Relaxed structures: Pm-3m FeRh(100) on Fm-3m Au(100)

1 cell of FeRh(100) on 1 of Au(100), with [001] along [011]; the film is strained by −2.6% and −2.6% in the plane and +2.8% along its normal. The learned potential PET-MAD placed the film on the substrate, for up to three pairs of terminations. DFT then relaxed up to 6 Å on each side of the interface, with the rest of the substrate held and the rest of the film rigid, and the same atoms of each slab alone.

The interface (6 Au, 4 Fe and 4 Rh atoms), relaxed in r2SCAN+rVV10:
14
Lattice="2.9074 0 0 0 2.9074 0 0 0 36" pbc="T T F"
Au 1.456 1.448 6.557
Au 0.001 2.9 8.594
Au 1.46 1.457 10.662
Au 0.013 0.001 12.713
Au 1.473 1.451 14.772
Au 0.024 2.902 16.858
Fe 1.478 1.449 18.639
Rh 0.025 2.902 20.246
Fe 1.478 1.449 21.765
Rh 0.025 2.902 23.301
Fe 1.479 1.449 24.85
Rh 0.025 2.902 26.385
Fe 1.479 1.449 27.919
Rh 0.025 2.902 29.454

The strained slab of Pm-3m FeRh(100) alone (4 Fe and 4 Rh atoms), relaxed in r2SCAN+rVV10:
8
Lattice="2.9074 0 0 0 2.9074 0 0 0 24" pbc="T T F"
Fe 1.48 1.448 6.646
Rh 0.026 2.902 8.145
Fe 1.48 1.448 9.698
Rh 0.027 2.902 11.222
Fe 1.48 1.448 12.767
Rh 0.026 2.902 14.302
Fe 1.48 1.448 15.836
Rh 0.026 2.902 17.371

The interface (6 Au, 4 Fe and 4 Rh atoms), relaxed in r2SCAN+rVV10:
14
Lattice="2.9074 0 0 0 2.9074 0 0 0 38.4" pbc="T T F"
Au 1.456 1.448 7.693
Au 0.001 2.9 9.729
Au 1.46 1.457 11.797
Au 0.015 0.001 13.861
Au 1.477 1.45 15.914
Au 0.029 2.901 17.951
Rh 1.486 1.445 19.933
Fe 0.033 2.898 21.348
Rh 1.487 1.444 22.914
Fe 0.034 2.898 24.443
Rh 1.488 1.444 25.988
Fe 0.034 2.897 27.523
Rh 1.488 1.444 29.057
Fe 0.034 2.897 30.592

The strained slab of Pm-3m FeRh(100) alone (4 Fe and 4 Rh atoms), relaxed in r2SCAN+rVV10:
8
Lattice="2.9074 0 0 0 2.9074 0 0 0 24" pbc="T T F"
Rh 1.491 1.441 6.742
Fe 0.037 2.894 8.103
Rh 1.491 1.442 9.703
Fe 0.037 2.895 11.217
Rh 1.491 1.441 12.767
Fe 0.037 2.895 14.302
Rh 1.491 1.441 15.836
Fe 0.037 2.895 17.371
